Relaxed structures from a DFT study of Co(CH2CHCH)(CO)3 adsorbed on Co(0001)

They can include metastable forms and reference structures, such as a clean host or a free molecule. Learned potentials proposed many of the starting structures, and made any amorphous part.

A slab (C6Co101H4O3, net moment 162.7 μB), relaxed in rev-vdW-DF2 with the first 50 atoms held:
114
Lattice="12.3913 0 0 -6.1956 10.7311 0 0 0 25" pbc="T T F"
Co 0 1.431 6
Co 2.478 1.431 6
Co 4.956 1.431 6
Co 7.435 1.431 6
Co 9.913 1.431 6
Co -1.239 3.577 6
Co 1.239 3.577 6
Co 3.717 3.577 6
Co 6.196 3.577 6
Co 8.674 3.577 6
Co -2.478 5.723 6
Co 0 5.723 6
Co 2.478 5.723 6
Co 4.957 5.723 6
Co 7.435 5.723 6
Co -3.717 7.87 6
Co -1.239 7.87 6
Co 1.239 7.87 6
Co 3.717 7.87 6
Co 6.196 7.87 6
Co -4.957 10.016 6
Co -2.478 10.016 6
Co 0 10.016 6
Co 2.478 10.016 6
Co 4.957 10.016 6
Co 1.239 0.715 8.001
Co 3.717 0.715 8.001
Co 6.196 0.715 8.001
Co 8.674 0.715 8.001
Co 11.152 0.715 8.001
Co 0 2.862 8.001
Co 2.478 2.862 8.001
Co 4.957 2.862 8.001
Co 7.435 2.862 8.001
Co 9.913 2.862 8.001
Co -1.239 5.008 8.001
Co 1.239 5.008 8.001
Co 3.717 5.008 8.001
Co 6.196 5.008 8.001
Co 8.674 5.008 8.001
Co -2.478 7.154 8.001
Co 0 7.154 8.001
Co 2.478 7.154 8.001
Co 4.957 7.154 8.001
Co 7.435 7.154 8.001
Co -3.717 9.3 8.001
Co -1.239 9.3 8.001
Co 1.239 9.3 8.001
Co 3.717 9.3 8.001
Co 6.196 9.3 8.001
Co -0.001 1.427 10.039
Co 2.479 1.428 10.031
Co 4.958 1.423 10.028
Co 9.91 1.433 10.043
Co -1.246 3.58 10.036
Co 1.234 3.573 10.035
Co 3.713 3.585 10.043
Co 6.205 3.56 10.036
Co -2.497 5.723 10.043
Co -0.006 5.72 10.032
Co 7.428 5.719 10.023
Co -3.693 7.889 10.014
Co -1.229 7.871 10.044
Co 1.246 7.869 10.034
Co 3.725 7.862 10.046
Co 6.175 7.874 10.014
Co -0.001 10.012 10.048
Co 2.481 10.014 10.04
Co 4.962 10.015 10.043
Co 7.439 1.441 10.059
Co 8.662 3.589 10.083
Co 2.479 5.715 10.053
Co 4.943 5.719 10.052
Co -4.948 10.004 10.056
Co -2.475 10.013 10.052
Co 4.934 2.826 11.945
Co 7.445 7.228 11.868
Co 1.233 0.733 11.973
Co 3.712 0.736 11.963
Co 6.191 0.702 11.974
Co 8.685 0.695 11.98
Co 11.152 0.715 11.978
Co 2.454 2.849 11.968
Co -0.006 2.861 11.976
Co 9.929 2.867 11.979
Co -1.261 5.001 11.97
Co 1.21 4.994 11.971
Co 6.168 4.964 11.978
Co -2.428 7.147 11.986
Co 0.032 7.136 11.958
Co 2.475 7.168 11.968
Co -1.229 9.303 12.018
Co 1.245 9.298 11.978
Co 3.729 9.286 11.971
Co 6.187 9.306 12.022
Co 7.443 2.832 12.062
Co 3.669 4.976 12.05
Co 8.628 5.069 12.084
Co 4.959 7.121 12.057
Co -3.69 9.328 12.072
C 7.436 4.482 13.561
C 4.99 5.88 13.575
C 7.315 8.262 13.605
C -2.574 8.449 13.703
H -2.501 7.318 13.827
Co 6.803 6.246 13.881
H 6.401 8.8 13.981
C -3.886 8.956 14.04
O 7.497 3.415 14.166
O 4.074 5.319 14.165
H -1.726 8.934 14.22
H -3.969 9.825 14.704
C 6.85 6.241 15.634
O 6.879 6.242 16.788

A slab (C6Co101H4O3, net moment 163 μB), relaxed in rev-vdW-DF2 with the first 50 atoms held:
114
Lattice="12.3913 0 0 -6.1956 10.7311 0 0 0 25" pbc="T T F"
Co 0 1.431 6
Co 2.478 1.431 6
Co 4.956 1.431 6
Co 7.435 1.431 6
Co 9.913 1.431 6
Co -1.239 3.577 6
Co 1.239 3.577 6
Co 3.717 3.577 6
Co 6.196 3.577 6
Co 8.674 3.577 6
Co -2.478 5.723 6
Co 0 5.723 6
Co 2.478 5.723 6
Co 4.957 5.723 6
Co 7.435 5.723 6
Co -3.717 7.87 6
Co -1.239 7.87 6
Co 1.239 7.87 6
Co 3.717 7.87 6
Co 6.196 7.87 6
Co -4.957 10.016 6
Co -2.478 10.016 6
Co 0 10.016 6
Co 2.478 10.016 6
Co 4.957 10.016 6
Co 1.239 0.715 8.001
Co 3.717 0.715 8.001
Co 6.196 0.715 8.001
Co 8.674 0.715 8.001
Co 11.152 0.715 8.001
Co 0 2.862 8.001
Co 2.478 2.862 8.001
Co 4.957 2.862 8.001
Co 7.435 2.862 8.001
Co 9.913 2.862 8.001
Co -1.239 5.008 8.001
Co 1.239 5.008 8.001
Co 3.717 5.008 8.001
Co 6.196 5.008 8.001
Co 8.674 5.008 8.001
Co -2.478 7.154 8.001
Co 0 7.154 8.001
Co 2.478 7.154 8.001
Co 4.957 7.154 8.001
Co 7.435 7.154 8.001
Co -3.717 9.3 8.001
Co -1.239 9.3 8.001
Co 1.239 9.3 8.001
Co 3.717 9.3 8.001
Co 6.196 9.3 8.001
Co -0.003 1.425 10.048
Co 2.478 1.429 10.039
Co 7.441 1.425 10.032
Co 9.913 1.431 10.048
Co -1.246 3.571 10.047
Co 1.242 3.576 10.039
Co 3.73 3.571 10.045
Co 6.191 3.58 10.039
Co 8.695 3.576 10.031
Co -2.479 5.727 10.041
Co 0.002 5.724 10.039
Co 2.48 5.722 10.04
Co 4.964 5.721 10.043
Co -3.715 7.868 10.042
Co -1.236 7.873 10.044
Co 1.24 7.87 10.041
Co 3.72 7.867 10.04
Co 6.196 7.869 10.039
Co -4.953 10.013 10.04
Co -2.476 10.017 10.044
Co -0.001 10.019 10.045
Co 2.477 10.017 10.035
Co 4.959 10.021 10.045
Co 4.963 1.442 10.056
Co 7.43 5.71 10.054
Co 7.448 2.889 11.937
Co 1.237 0.711 11.971
Co 3.71 0.698 11.978
Co 6.207 0.724 11.982
Co 8.671 0.685 11.993
Co 11.159 0.712 12.016
Co 0.021 2.873 11.97
Co 2.464 2.86 11.973
Co -1.217 5.021 11.965
Co 1.237 5.013 11.979
Co 3.697 5.01 11.962
Co 8.694 5.036 11.999
Co -2.472 7.166 11.98
Co -0.001 7.159 11.985
Co 2.466 7.155 11.979
Co 4.952 7.172 11.981
Co 7.443 7.17 11.97
Co -3.719 9.298 11.984
Co -1.234 9.303 11.987
Co 1.231 9.295 11.973
Co 3.717 9.277 11.962
Co 6.199 9.307 11.974
Co 4.923 2.828 12.078
Co 9.952 2.855 12.08
Co 6.155 5.051 12.059
C 8.41 3.607 13.562
C 9.7 1.454 13.722
H 8.737 0.856 13.839
H 8.54 4.69 13.882
C 5.839 5.27 13.934
C 4.665 2.615 13.982
C 9.548 2.855 14.043
Co 6.355 3.454 13.978
H 10.527 0.934 14.234
O 3.855 2.168 14.72
H 10.28 3.332 14.705
O 5.499 6.1 14.708
C 6.593 3.268 15.706
O 6.76 3.147 16.84

A slab (C6Co101H4O3, net moment 162.7 μB), relaxed in rev-vdW-DF2 with the first 50 atoms held:
114
Lattice="12.3913 0 0 -6.1956 10.7311 0 0 0 25" pbc="T T F"
Co 0 1.431 6
Co 2.478 1.431 6
Co 4.956 1.431 6
Co 7.435 1.431 6
Co 9.913 1.431 6
Co -1.239 3.577 6
Co 1.239 3.577 6
Co 3.717 3.577 6
Co 6.196 3.577 6
Co 8.674 3.577 6
Co -2.478 5.723 6
Co 0 5.723 6
Co 2.478 5.723 6
Co 4.957 5.723 6
Co 7.435 5.723 6
Co -3.717 7.87 6
Co -1.239 7.87 6
Co 1.239 7.87 6
Co 3.717 7.87 6
Co 6.196 7.87 6
Co -4.957 10.016 6
Co -2.478 10.016 6
Co 0 10.016 6
Co 2.478 10.016 6
Co 4.957 10.016 6
Co 1.239 0.715 8.001
Co 3.717 0.715 8.001
Co 6.196 0.715 8.001
Co 8.674 0.715 8.001
Co 11.152 0.715 8.001
Co 0 2.862 8.001
Co 2.478 2.862 8.001
Co 4.957 2.862 8.001
Co 7.435 2.862 8.001
Co 9.913 2.862 8.001
Co -1.239 5.008 8.001
Co 1.239 5.008 8.001
Co 3.717 5.008 8.001
Co 6.196 5.008 8.001
Co 8.674 5.008 8.001
Co -2.478 7.154 8.001
Co 0 7.154 8.001
Co 2.478 7.154 8.001
Co 4.957 7.154 8.001
Co 7.435 7.154 8.001
Co -3.717 9.3 8.001
Co -1.239 9.3 8.001
Co 1.239 9.3 8.001
Co 3.717 9.3 8.001
Co 6.196 9.3 8.001
Co -0.007 1.43 10.047
Co 2.477 1.433 10.034
Co 4.947 1.441 10.046
Co 7.432 1.428 10.027
Co 9.92 1.429 10.044
Co -1.238 3.579 10.037
Co 1.243 3.577 10.035
Co 6.184 3.572 10.045
Co 8.676 3.578 10.032
Co -2.477 5.724 10.038
Co 0.001 5.723 10.034
Co 7.428 5.726 10.03
Co -3.723 7.864 10.044
Co -1.242 7.87 10.039
Co 1.239 7.866 10.034
Co 3.706 7.875 10.04
Co 6.198 7.882 10.043
Co -4.968 10.014 10.046
Co -2.483 10.015 10.035
Co -0.007 10.017 10.032
Co 2.476 10.014 10.027
Co 4.957 10.015 10.046
Co 3.725 3.589 10.062
Co 2.496 5.724 10.072
Co 4.955 5.722 10.059
Co 1.26 0.736 11.967
Co 3.704 0.704 11.971
Co 6.194 0.696 11.963
Co 8.658 0.73 11.953
Co 11.16 0.732 12.021
Co 4.948 2.817 12.033
Co 7.478 2.845 11.956
Co -0.002 2.861 11.973
Co 2.47 2.866 11.975
Co 9.928 2.862 11.975
Co 6.248 4.942 12.012
Co -1.241 5.004 11.978
Co 1.22 4.981 11.97
Co 8.692 5.004 11.967
Co 7.456 7.139 12.008
Co -2.48 7.151 11.975
Co -0.026 7.154 11.966
Co 2.433 7.182 12.001
Co 4.97 7.179 11.978
Co -3.703 9.311 11.961
Co -1.247 9.3 11.978
Co 1.224 9.313 11.952
Co 3.697 9.341 11.983
Co 3.697 5.03 12.122
Co 6.211 9.342 12.08
C 5.574 4.178 13.634
C 3.404 6.227 13.629
C 6.179 7.687 13.568
C 4.895 9.834 13.729
H 7.199 7.264 13.875
H 3.911 9.281 13.853
Co 5.182 5.96 14.005
O 5.493 3.069 14.141
C 6.061 9.04 14.055
H 11.034 0.085 14.23
O 2.457 6.77 14.18
H 6.832 9.467 14.705
C 5.12 5.95 15.755
O 5.056 5.952 16.907

A slab (C6Co101H4O3, net moment 162.7 μB), relaxed in rev-vdW-DF2 with the first 50 atoms held:
114
Lattice="12.3913 0 0 -6.1956 10.7311 0 0 0 25" pbc="T T F"
Co 0 1.431 6
Co 2.478 1.431 6
Co 4.956 1.431 6
Co 7.435 1.431 6
Co 9.913 1.431 6
Co -1.239 3.577 6
Co 1.239 3.577 6
Co 3.717 3.577 6
Co 6.196 3.577 6
Co 8.674 3.577 6
Co -2.478 5.723 6
Co 0 5.723 6
Co 2.478 5.723 6
Co 4.957 5.723 6
Co 7.435 5.723 6
Co -3.717 7.87 6
Co -1.239 7.87 6
Co 1.239 7.87 6
Co 3.717 7.87 6
Co 6.196 7.87 6
Co -4.957 10.016 6
Co -2.478 10.016 6
Co 0 10.016 6
Co 2.478 10.016 6
Co 4.957 10.016 6
Co 1.239 0.715 8.001
Co 3.717 0.715 8.001
Co 6.196 0.715 8.001
Co 8.674 0.715 8.001
Co 11.152 0.715 8.001
Co 0 2.862 8.001
Co 2.478 2.862 8.001
Co 4.957 2.862 8.001
Co 7.435 2.862 8.001
Co 9.913 2.862 8.001
Co -1.239 5.008 8.001
Co 1.239 5.008 8.001
Co 3.717 5.008 8.001
Co 6.196 5.008 8.001
Co 8.674 5.008 8.001
Co -2.478 7.154 8.001
Co 0 7.154 8.001
Co 2.478 7.154 8.001
Co 4.957 7.154 8.001
Co 7.435 7.154 8.001
Co -3.717 9.3 8.001
Co -1.239 9.3 8.001
Co 1.239 9.3 8.001
Co 3.717 9.3 8.001
Co 6.196 9.3 8.001
Co 0.001 1.427 10.041
Co 2.479 1.436 10.049
Co 4.951 1.431 10.044
Co 7.433 1.427 10.033
Co 9.912 1.429 10.033
Co -1.234 3.574 10.039
Co 1.244 3.577 10.04
Co 6.193 3.571 10.018
Co 8.677 3.584 10.049
Co 0.007 5.72 10.034
Co 4.957 5.716 10.012
Co -3.719 7.867 10.042
Co -1.248 7.869 10.033
Co 1.23 7.871 10.044
Co 3.698 7.886 10.02
Co 6.211 7.874 10.014
Co -4.965 10.017 10.049
Co -2.483 10.016 10.043
Co 0.001 10.013 10.049
Co 3.719 3.599 10.067
Co -2.485 5.713 10.059
Co 2.507 5.722 10.064
Co 7.444 5.713 10.055
Co 2.476 10.013 10.053
Co 4.947 10.006 10.057
Co 4.957 7.201 11.877
Co 1.238 0.716 11.986
Co 3.712 0.71 11.986
Co 6.19 0.713 11.977
Co 8.675 0.741 11.966
Co 11.155 0.729 11.975
Co 7.432 2.833 11.953
Co 0.005 2.859 11.978
Co 2.479 2.865 11.988
Co 4.953 2.851 11.97
Co 9.928 2.852 11.97
Co -1.222 4.997 11.978
Co 1.239 4.996 11.976
Co 6.221 4.957 11.986
Co -0.042 7.138 11.959
Co 2.411 7.147 11.984
Co 7.435 7.144 11.984
Co -2.479 7.167 11.973
Co -3.723 9.297 11.975
Co -1.247 9.3 11.979
Co 1.225 9.309 12.016
Co 6.198 9.3 12.019
Co 3.752 5.035 12.144
Co 8.71 4.988 12.063
Co 3.691 9.316 12.073
C 5.044 8.185 13.607
C 7.004 5.39 13.659
C 2.55 8.476 13.701
H 2.417 7.356 13.838
Co 5.317 6.127 13.927
C 3.825 4.866 14.032
H 5.978 8.668 14.003
C 3.882 8.932 14.038
O 8.063 5.147 14.207
H 1.721 9.001 14.21
H 4 9.788 14.712
O 3.275 4.305 14.912
C 5.48 6.302 15.662
O 5.597 6.438 16.802
